Relaxed structures: P-3m1 La2O3(01-11) on P4/nmm LaOF(101)

2 cells of La2O3(01-11) on 2 of LaOF(101), with [2-1-10] along [010]; the film is strained by +3.4% and +1.6% in the plane and −2.9% along its normal. The learned potential PET-MAD placed the film on the substrate, for up to three pairs of terminations. DFT then relaxed up to 6 Å on each side of the interface, with the rest of the substrate held and the rest of the film rigid, and the same atoms of each slab alone.

The interface (24 F, 52 La and 66 O atoms), relaxed in r2SCAN+rVV10:
142
Lattice="4.0587 0 0 0 14.1534 0 0 0 51.84" pbc="T T F"
O 2.03 1.323 6.609
F 0.004 4.91 6.624
O 2.03 8.399 6.609
F 0.004 11.986 6.624
La 0.003 0.354 7.291
La 0.003 7.431 7.291
La 2.028 3.521 7.498
La 2.028 10.597 7.498
O 0.001 2.499 8.248
O 0.001 9.575 8.248
F 2.031 6.055 8.28
F 2.031 13.132 8.28
F 0.003 0.146 9.852
O 2.029 3.666 9.867
F 0.003 7.223 9.852
O 2.029 10.742 9.867
La 0 2.652 10.602
La 0 9.729 10.602
La 2.026 5.861 10.821
La 2.026 12.938 10.821
F 2.029 1.304 11.549
O 0 4.842 11.549
F 2.029 8.381 11.549
O 0 11.919 11.549
F 0 2.468 13.211
O 2.029 6.006 13.211
F 0 9.544 13.211
O 2.029 13.083 13.211
La 0 4.979 13.931
La 0 12.055 13.931
La 2.029 1.121 14.154
La 2.029 8.198 14.154
O 0 0.093 14.874
F 2.029 3.632 14.874
O 0 7.17 14.874
F 2.029 10.708 14.874
O 2.029 1.257 16.536
F 0 4.796 16.536
O 2.029 8.334 16.536
F 0 11.872 16.536
La 0 0.23 17.255
La 0 7.306 17.255
La 2.029 3.449 17.479
La 2.029 10.525 17.479
O 0 2.421 18.198
F 2.029 5.96 18.198
O 0 9.498 18.198
F 2.029 13.036 18.198
F 0 0.047 19.861
O 2.029 3.585 19.861
F 0 7.123 19.861
O 2.029 10.662 19.861
La 0.007 2.556 20.589
La 4.051 9.632 20.59
La 2.09 5.786 20.794
La 1.967 12.862 20.793
O 0.072 4.765 21.503
O 3.985 11.842 21.503
F 2.025 1.2 21.564
F 2.033 8.277 21.563
F 0.023 2.343 23.142
F 4.033 9.42 23.143
O 2.2 5.959 23.214
O 1.857 13.036 23.214
La 0.19 4.892 23.893
La 3.866 11.969 23.893
La 1.802 0.999 24.197
La 2.254 8.076 24.199
F 2.233 3.436 24.574
F 1.823 10.514 24.572
O 3.821 0.046 24.956
O 0.235 7.12 24.954
O 0.433 4.584 26.352
O 3.622 11.661 26.352
O 1.623 1.311 26.966
La 2.476 3.587 27.032
O 2.429 8.386 26.954
La 1.579 10.663 27.031
La 0.505 6.795 27.329
La 3.55 13.871 27.332
O 2.554 5.683 28.197
O 1.501 12.757 28.197
O 3.182 2.886 29.189
O 0.875 9.96 29.188
La 1.11 1.748 29.879
La 2.947 8.823 29.88
O 0.704 7.052 30.198
O 3.352 14.127 30.196
La 3.104 5.025 30.405
La 0.953 12.102 30.405
O 1.081 3.926 31.004
O 2.976 11.002 31.004
O 1.013 1.28 32.135
O 3.042 8.356 32.135
La 3.044 0.159 32.713
La 1.014 7.236 32.713
O 3.041 5.31 33.017
O 1.012 12.386 33.017
La 1.016 3.385 33.323
La 3.046 10.462 33.323
O 3.045 2.266 33.906
O 1.016 9.343 33.906
O 1.013 6.671 35.013
O 3.042 13.748 35.013
La 3.044 5.55 35.592
La 1.014 12.626 35.592
O 1.012 3.624 35.896
O 3.041 10.701 35.896
La 3.046 1.7 36.202
La 1.016 8.776 36.202
O 1.016 0.581 36.785
O 3.045 7.657 36.785
O 3.042 4.985 37.892
O 1.013 12.062 37.892
La 1.014 3.864 38.471
La 3.044 10.941 38.471
O 3.041 1.938 38.775
O 1.012 9.015 38.775
La 1.016 0.014 39.081
La 3.046 7.091 39.081
O 1.016 5.971 39.663
O 3.045 13.048 39.663
O 1.012 3.28 40.752
O 3.041 10.357 40.752
La 3.042 2.2 41.315
La 1.012 9.276 41.315
O 1.007 0.298 41.711
O 3.036 7.374 41.711
La 1.014 5.412 41.982
La 3.043 12.489 41.982
O 3.043 4.292 42.55
O 1.014 11.368 42.55
O 3.038 1.693 43.599
O 1.008 8.77 43.599
La 1.008 0.573 44.158
La 3.037 7.65 44.158
O 1.014 5.895 44.328
O 3.044 12.971 44.328
La 3.038 3.717 44.8
La 1.008 10.794 44.8
O 1.01 2.663 45.294
O 3.039 9.74 45.294

The strained slab of P-3m1 La2O3(01-11) alone (28 La and 42 O atoms), relaxed in r2SCAN+rVV10:
70
Lattice="4.0587 0 0 0 14.1534 0 0 0 32" pbc="T T F"
O 0.923 4.674 6.568
O 3.121 11.744 6.567
La 2.906 3.62 7.094
La 1.135 10.692 7.094
O 1.349 1.497 7.528
O 2.733 8.569 7.531
La 0.954 6.769 7.695
La 3.089 13.841 7.694
O 2.944 5.683 8.28
O 1.101 12.758 8.277
O 3.116 3.046 9.344
O 0.943 10.121 9.343
La 1.078 1.915 9.911
La 2.981 8.991 9.911
O 0.948 7.047 10.171
O 3.097 14.121 10.17
La 3.078 5.135 10.56
La 0.98 12.212 10.559
O 1.052 4.059 11.146
O 3.005 11.136 11.146
O 1.012 1.347 12.237
O 3.041 8.424 12.237
La 3.043 0.226 12.816
La 1.014 7.303 12.816
O 3.04 5.377 13.119
O 1.011 12.454 13.119
La 1.016 3.453 13.425
La 3.045 10.529 13.425
O 3.044 2.334 14.008
O 1.015 9.411 14.008
O 1.012 6.738 15.116
O 3.041 13.815 15.116
La 3.043 5.617 15.694
La 1.014 12.694 15.694
O 1.011 3.692 15.998
O 3.04 10.768 15.998
La 3.045 1.767 16.304
La 1.016 8.844 16.304
O 1.015 0.648 16.887
O 3.044 7.725 16.887
O 3.041 5.053 17.995
O 1.012 12.129 17.995
La 1.014 3.932 18.573
La 3.043 11.008 18.573
O 3.04 2.006 18.877
O 1.011 9.082 18.877
La 1.016 0.081 19.183
La 3.045 7.158 19.183
O 1.015 6.039 19.766
O 3.044 13.116 19.766
O 1.011 3.348 20.854
O 3.04 10.424 20.854
La 3.041 2.267 21.418
La 1.011 9.344 21.418
O 1.006 0.365 21.814
O 3.035 7.442 21.814
La 1.013 5.48 22.085
La 3.042 12.556 22.085
O 3.043 4.359 22.653
O 1.013 11.436 22.653
O 3.037 1.76 23.702
O 1.008 8.837 23.702
La 1.007 0.64 24.261
La 3.036 7.717 24.261
O 1.014 5.962 24.431
O 3.043 13.039 24.431
La 3.037 3.784 24.903
La 1.007 10.861 24.903
O 1.009 2.73 25.397
O 3.038 9.807 25.397
